Relaxed structures from a DFT study of an O vacancy holding one H in amorphous InGaZnO4 (cooled at 3 K/ps)

They can include metastable forms and reference structures, such as a clean host or a free molecule. Learned potentials proposed many of the starting structures, and made any amorphous part.

A periodic cell (Ga24HIn24O95Zn24, charge +1), relaxed in HSE06:
168
Lattice="12.7568 0 0 0 12.7568 0 0 0 12.7568" pbc="T T T"
Zn 2.45 10.627 0.111
O 9.813 1.019 0.17
O 12.375 8.264 0.229
O 5.02 3.997 0.286
Ga 8.526 9.195 0.292
O 4.851 10.395 0.333
O 9.876 10.496 0.386
O 2.561 8.63 0.46
O 1.625 5.409 0.633
O 5.312 7.41 0.573
O 9.147 7.451 0.597
O 5.218 0.783 0.702
O 7.85 2.71 1.039
Zn 12.579 4.68 0.99
H 8.419 6.996 1.06
Ga 4.287 8.796 1.085
Zn 5.303 5.648 1.231
In 11.867 10.054 1.2
In 6.289 11.687 1.249
Zn 5.888 2.58 1.333
Ga 8.601 4.393 1.349
O 11.788 2.966 1.401
O 2.522 2.343 1.451
In 1.09 7.423 1.465
Zn 12.704 0.838 1.7
O 7.196 5.505 1.78
O 7.654 9.782 1.841
O 2.395 11.836 1.774
Zn 9.029 1.296 1.938
Zn 2.563 4.306 2.027
O 12.114 6.041 2.322
O 11.543 12.056 2.254
In 3.678 0.764 2.447
O 7.939 12.501 2.38
In 9.365 11 2.647
O 0.57 9.238 2.673
O 10.634 9.354 2.84
O 4.198 5.236 2.868
O 3.887 9.017 2.932
O 9.406 4.44 3.05
O 5.139 12.058 3.043
O 5.049 2.351 3.059
O 2.085 6.81 3.217
In 11.289 3.12 3.408
In 1.993 10.559 3.351
In 10.392 6.382 3.469
Zn 7.237 8.77 3.511
O 12.726 1.383 3.575
O 1.32 3.888 3.561
Ga 7.118 6.025 3.551
Ga 3.915 7.165 3.631
O 9.694 1.83 3.709
O 8.525 7.204 3.735
O 5.839 7.337 3.676
Ga 4.852 3.878 3.989
Zn 6.784 12.501 4.035
Ga 12.007 9.307 4.08
Zn 4.852 10.363 4.079
Ga 11.761 12.454 4.152
Zn 8.235 3.11 4.319
In 0.621 5.75 4.283
O 2.745 1.002 4.443
O 6.632 4.42 4.436
Ga 1.421 2.296 4.474
O 6.761 10.435 4.521
O 9.961 11.717 4.539
O 12.013 7.4 4.615
O 0.154 11.006 4.558
O 11.522 4.692 4.742
O 7.435 1.287 5.024
O 3.145 10.669 5.084
O 3.664 3.9 5.411
O 3.687 7.111 5.467
In 9.369 0.693 5.69
O 11.43 0.717 5.753
O 11.167 9.46 5.791
O 0.877 2.56 6.24
O 8.774 3.627 6.214
Ga 3.144 5.52 6.194
O 9.806 6.665 6.206
In 3.036 12.522 6.182
Zn 10.424 4.825 6.307
Ga 11.303 7.726 6.31
O 1.312 5.658 6.428
Zn 9.671 10.599 6.355
Zn 6.889 4.465 6.495
O 5.216 12.264 6.477
Zn 6.302 1.155 6.551
O 1.069 8.845 6.633
O 6.981 6.339 6.728
O 5.152 9.078 6.713
In 6.636 10.478 6.672
Zn 5.293 7.202 6.822
In 3.107 9.178 6.779
O 8.215 12.003 6.794
O 8.329 9.234 6.858
In 0.01 10.595 6.872
O 1.076 12.384 6.876
Ga 12.732 1.096 6.972
Zn 3.854 2.809 7.062
Ga 8.365 7.437 7.057
O 5.833 2.98 7.162
Zn 0.779 4.033 7.555
O 4.372 5.584 7.564
O 10.975 11.281 7.722
O 3.426 1.086 7.934
O 9.707 1.355 7.956
Ga 9.247 3.127 7.958
O 11.724 7.441 8.026
O 10.771 4.127 8.097
O 3.198 10.981 8.105
In 0.967 7.156 8.222
O 2.607 3.639 8.399
O 2.915 7.785 8.361
O 6.514 0.945 8.604
In 4.856 12.269 8.622
O 12.582 1.635 8.711
In 8.209 12.457 8.831
O 8.505 7.49 8.947
O 6.625 10.83 8.932
Ga 6.365 2.733 9.028
O 7.895 3.799 8.992
Ga 3.767 4.927 9.137
O 0.32 5.087 9.165
O 0.302 10.334 9.173
Ga 11.108 10.715 9.449
Ga 10.87 1.292 9.549
In 2.057 1.887 9.538
Zn 10.468 7.53 9.508
Zn 8.067 9.332 9.546
Ga 1.979 11.059 9.466
Zn 8.114 5.654 9.738
O 5.078 3.82 9.767
Ga 11.441 4.5 9.878
O 9.216 10.907 9.868
O 1.606 12.686 10.243
O 10.038 5.769 10.307
O 9.017 0.872 10.383
O 1.139 7.372 10.434
In 3.216 8.013 10.421
O 11.055 9.113 10.409
O 5.143 8.586 10.54
O 11.374 12.399 10.537
O 10.931 2.833 10.614
O 3.334 5.84 10.631
O 4.825 12.202 10.669
O 2.401 9.967 10.906
O 1.345 3.231 11.13
In 5.881 10.443 11.147
O 6.434 2.264 11.176
In 1.329 5.341 11.207
O 6.867 5.598 11.21
In 0.255 9.07 11.172
O 3.407 1.742 11.291
Ga 5.782 4.122 11.436
Ga 0.244 12.457 11.435
O 7.566 8.972 11.506
Ga 5.02 0.987 11.642
Zn 6.245 7.4 11.611
O 12.022 5.098 11.845
In 9.372 12.006 11.764
Zn 8.222 1.864 11.907
O 7.292 11.765 12.159
Zn 11.296 2.279 12.421
In 10.086 5.669 12.401
O 0.345 10.914 12.417
Ga 2.064 2.215 12.468
O 0.4 1.113 12.607

A periodic cell (Ga24HIn24O95Zn24, charge +1), relaxed in r2SCAN:
168
Lattice="12.7568 0 0 0 12.7568 0 0 0 12.7568" pbc="T T T"
O 12.286 8.231 0.056
O 9.741 0.988 0.169
O 4.968 3.995 0.304
O 4.702 10.428 0.301
O 2.479 8.665 0.409
O 9.808 10.38 0.429
O 1.65 5.405 0.595
O 5.193 7.386 0.597
Ga 8.523 8.899 0.582
O 5.188 0.804 0.707
O 7.864 2.838 0.939
Zn 12.504 4.758 0.914
O 9.416 7.316 0.972
Ga 4.209 8.806 1.077
In 11.835 10.055 1.142
In 6.239 11.665 1.214
Zn 5.874 2.587 1.302
O 11.726 3.096 1.296
Zn 5.172 5.642 1.273
In 1.103 7.399 1.425
O 2.514 2.334 1.456
Ga 8.382 4.436 1.621
Zn 0.427 0.394 1.756
O 2.168 11.968 1.769
Zn 8.979 1.328 1.915
Zn 2.5 4.299 2.014
O 6.999 5.476 1.983
O 7.624 9.754 1.977
O 12.182 6.202 2.2
O 11.551 11.953 2.206
O 7.882 12.529 2.347
In 3.686 0.808 2.469
O 0.512 9.231 2.573
In 9.331 11.005 2.63
O 9.743 4.788 2.688
O 10.587 9.247 2.832
O 4.119 5.22 2.909
In 10.261 6.921 2.891
O 3.779 9.07 2.917
O 5.074 12.03 3.006
O 5.134 2.343 3.076
O 2.027 6.84 3.239
In 11.264 3.173 3.283
In 1.978 10.517 3.303
O 12.723 1.31 3.468
O 1.274 3.881 3.514
O 9.524 2.048 3.631
Ga 7.022 6.123 3.738
Ga 3.831 7.177 3.655
O 5.722 7.414 3.739
Zn 7.219 8.828 3.72
O 8.435 7.282 3.912
Ga 4.825 3.87 3.993
Zn 6.73 12.481 4.026
Ga 12.005 9.295 4.058
Zn 4.821 10.352 4.11
Ga 11.748 12.462 4.105
In 0.487 5.737 4.224
O 2.717 1.033 4.415
Ga 1.342 2.293 4.442
Zn 8.015 2.986 4.455
O 6.606 4.41 4.494
O 11.876 7.379 4.509
O 0.127 10.983 4.516
O 9.943 11.762 4.491
O 6.7 10.517 4.569
O 11.65 4.45 4.843
O 3.107 10.706 5.043
O 7.412 1.198 5.078
O 3.619 3.858 5.396
O 3.596 7.107 5.486
O 11.414 0.762 5.694
O 11.114 9.45 5.747
In 9.359 0.663 5.783
O 0.915 2.513 6.25
O 8.696 3.619 6.235
Zn 10.374 4.778 6.179
Ga 3.085 5.48 6.163
Ga 11.151 7.669 6.183
In 2.997 12.551 6.16
Zn 9.614 10.544 6.347
O 1.258 5.635 6.408
O 9.723 6.574 6.4
O 1.071 8.846 6.527
O 5.165 12.307 6.451
Zn 6.244 1.166 6.584
Zn 6.824 4.495 6.583
O 6.882 6.368 6.602
O 5.118 9.081 6.612
O 8.256 9.18 6.643
In 3.082 9.211 6.716
In 6.593 10.481 6.743
Zn 5.192 7.209 6.824
In 12.722 10.558 6.836
O 8.221 11.944 6.843
O 1.028 12.36 6.853
Ga 12.7 1.086 6.959
Zn 3.798 2.804 7.058
Ga 8.249 7.439 7.09
O 5.792 2.988 7.181
Zn 0.644 4.021 7.505
O 4.347 5.545 7.522
O 10.92 11.283 7.696
O 3.364 1.105 7.945
O 11.8 7.499 7.851
O 9.68 1.34 7.951
Ga 9.267 3.136 7.956
O 10.855 4.037 8.023
O 3.182 11.007 8.038
In 1.007 7.124 8.108
O 2.954 7.793 8.296
O 2.56 3.658 8.392
O 6.508 0.966 8.622
In 4.8 12.336 8.636
O 12.55 1.588 8.714
O 6.46 10.946 8.915
In 8.132 12.359 8.889
Ga 6.379 2.746 9.046
O 7.925 3.791 9.032
O 8.465 7.437 8.965
Ga 3.758 4.911 9.113
O 0.302 10.375 9.125
O 0.303 5.062 9.158
Zn 10.501 7.327 9.176
Ga 11.075 10.704 9.413
Ga 1.982 11.114 9.397
In 1.987 1.924 9.53
Ga 10.833 1.255 9.553
O 5.101 3.857 9.767
Ga 11.432 4.427 9.873
Zn 8.197 5.606 9.896
O 9.184 10.796 9.963
O 10.121 5.711 10.195
Zn 8.652 8.944 10.243
O 11.088 8.998 10.204
O 1.155 7.379 10.35
O 1.613 12.7 10.251
O 9.014 0.794 10.373
In 3.245 8.002 10.357
O 5.181 8.54 10.541
O 11.352 12.344 10.541
O 3.354 5.833 10.618
O 10.935 2.774 10.658
O 4.715 12.197 10.705
O 2.429 9.984 10.816
In 0.321 9.129 11.015
In 5.893 10.434 11.056
O 6.419 2.262 11.194
O 1.228 3.216 11.155
In 1.337 5.34 11.161
O 3.388 1.825 11.283
O 6.898 5.569 11.322
H 9.37 7.766 11.348
Ga 0.23 12.452 11.414
Ga 5.759 4.122 11.461
Ga 4.974 0.993 11.639
Zn 6.213 7.351 11.683
Zn 8.229 1.854 11.836
O 12.031 5.294 11.83
O 7.451 8.95 11.835
In 9.314 11.936 11.828
In 10.743 6.898 12.098
O 7.208 11.818 12.107
O 0.361 10.873 12.367
Ga 2.019 2.221 12.475
Zn 11.326 2.168 12.472
O 0.404 1.047 12.655
Zn 2.511 10.662 12.753

A periodic cell (Ga24HIn24O95Zn24, charge +1), relaxed in HSE06:
168
Lattice="12.7568 0 0 0 12.7568 0 0 0 12.7568" pbc="T T T"
Zn 2.497 10.647 0.004
O 12.299 8.244 0.054
O 9.741 0.988 0.151
O 4.969 4.003 0.279
O 4.717 10.43 0.317
O 2.482 8.676 0.443
O 9.821 10.395 0.423
O 1.65 5.423 0.594
O 5.188 7.392 0.609
Ga 8.537 8.919 0.578
O 5.188 0.805 0.698
O 7.855 2.844 0.903
Zn 12.503 4.778 0.918
O 9.435 7.344 0.963
Ga 4.215 8.814 1.09
In 11.842 10.053 1.142
In 6.236 11.685 1.209
Zn 5.857 2.595 1.286
O 11.766 3.095 1.296
Zn 5.163 5.64 1.265
In 1.111 7.406 1.435
O 2.526 2.328 1.454
Ga 8.384 4.425 1.594
Zn 0.43 0.39 1.764
O 2.171 11.969 1.801
Zn 8.958 1.33 1.887
Zn 2.492 4.302 2.015
O 6.997 5.447 1.965
O 7.654 9.757 1.986
O 12.192 6.226 2.203
O 11.55 11.942 2.211
O 7.891 12.516 2.335
In 3.691 0.819 2.486
O 9.775 4.814 2.59
O 0.513 9.239 2.579
In 9.349 11.009 2.62
O 10.593 9.254 2.826
O 4.12 5.223 2.906
In 10.263 6.928 2.871
O 3.782 9.075 2.928
O 5.091 12.053 3.002
O 5.134 2.358 3.07
O 2.029 6.84 3.245
In 11.241 3.191 3.256
In 1.966 10.519 3.315
O 12.712 1.308 3.474
O 1.282 3.889 3.526
O 9.502 2.098 3.57
Ga 7.02 6.115 3.698
Ga 3.833 7.183 3.662
O 5.727 7.404 3.724
Zn 7.218 8.819 3.711
O 8.436 7.258 3.885
Ga 4.828 3.881 3.991
Zn 6.768 12.457 4.024
Ga 11.998 9.297 4.057
Zn 4.809 10.384 4.102
Ga 11.739 12.462 4.106
In 0.479 5.739 4.21
O 2.716 1.046 4.421
Ga 1.327 2.294 4.437
Zn 8.016 2.961 4.484
O 6.61 4.419 4.491
O 11.878 7.384 4.504
O 0.114 10.98 4.516
O 9.935 11.763 4.485
O 6.686 10.504 4.581
O 11.627 4.467 4.803
O 3.096 10.722 5.044
O 7.455 1.163 5.108
O 3.636 3.869 5.4
O 3.609 7.105 5.487
O 11.402 0.755 5.698
In 9.369 0.605 5.842
O 11.122 9.44 5.753
O 0.893 2.52 6.238
O 8.689 3.63 6.242
Zn 10.373 4.778 6.176
Ga 3.083 5.485 6.151
Ga 11.15 7.66 6.174
In 2.993 12.563 6.162
O 1.262 5.643 6.406
O 9.714 6.58 6.385
Zn 9.609 10.502 6.372
O 5.157 12.3 6.462
Zn 6.251 1.149 6.592
Zn 6.824 4.499 6.574
O 1.082 8.876 6.554
O 5.106 9.085 6.649
O 8.233 9.162 6.641
O 6.86 6.365 6.708
In 3.084 9.241 6.729
In 6.585 10.467 6.75
In 12.722 10.57 6.831
O 1.022 12.366 6.829
Zn 5.166 7.209 6.874
O 8.221 11.912 6.883
Ga 12.699 1.091 6.952
Zn 3.803 2.811 7.064
Ga 8.25 7.429 7.106
O 5.798 2.977 7.177
Zn 0.669 4.03 7.508
O 4.301 5.54 7.539
O 10.924 11.266 7.692
O 11.81 7.441 7.828
O 3.364 1.097 7.941
O 9.679 1.344 7.954
Ga 9.257 3.134 7.953
O 10.842 4.031 8.014
In 1.017 7.144 8.092
O 3.172 11.018 8.051
O 2.954 7.811 8.291
O 2.553 3.63 8.405
O 6.501 0.96 8.626
In 4.794 12.331 8.634
O 12.55 1.575 8.709
O 6.449 10.94 8.924
In 8.103 12.342 8.916
Ga 6.374 2.743 9.038
O 7.925 3.776 9.041
O 8.5 7.445 8.97
Ga 3.738 4.891 9.125
O 0.298 10.39 9.132
O 0.3 5.045 9.171
Zn 10.527 7.318 9.18
Ga 11.08 10.715 9.415
Ga 1.978 11.11 9.41
Ga 10.834 1.252 9.549
In 1.985 1.914 9.541
O 5.098 3.854 9.763
Ga 11.426 4.415 9.852
Zn 8.213 5.607 9.899
O 9.193 10.805 9.971
O 10.134 5.699 10.196
Zn 8.663 8.951 10.241
O 11.1 9.003 10.185
O 1.151 7.388 10.331
In 3.239 7.998 10.339
O 1.607 12.698 10.252
O 9.009 0.78 10.365
O 11.355 12.351 10.538
O 3.321 5.838 10.603
O 5.159 8.55 10.571
O 10.937 2.768 10.651
O 4.734 12.197 10.698
O 2.417 9.969 10.818
In 0.317 9.128 11.008
In 5.887 10.431 11.069
O 6.41 2.259 11.184
O 1.246 3.219 11.164
In 1.319 5.343 11.162
O 3.376 1.8 11.284
O 6.893 5.574 11.307
H 9.395 7.75 11.347
Ga 5.772 4.121 11.447
Ga 0.227 12.448 11.414
Ga 4.97 0.992 11.633
Zn 6.21 7.36 11.698
Zn 8.234 1.866 11.81
O 12.033 5.316 11.844
O 7.465 8.946 11.832
In 9.31 11.941 11.829
In 10.759 6.911 12.107
O 7.212 11.795 12.114
O 0.358 10.872 12.365
Ga 2.02 2.214 12.478
Zn 11.336 2.168 12.475
O 0.41 1.036 12.655
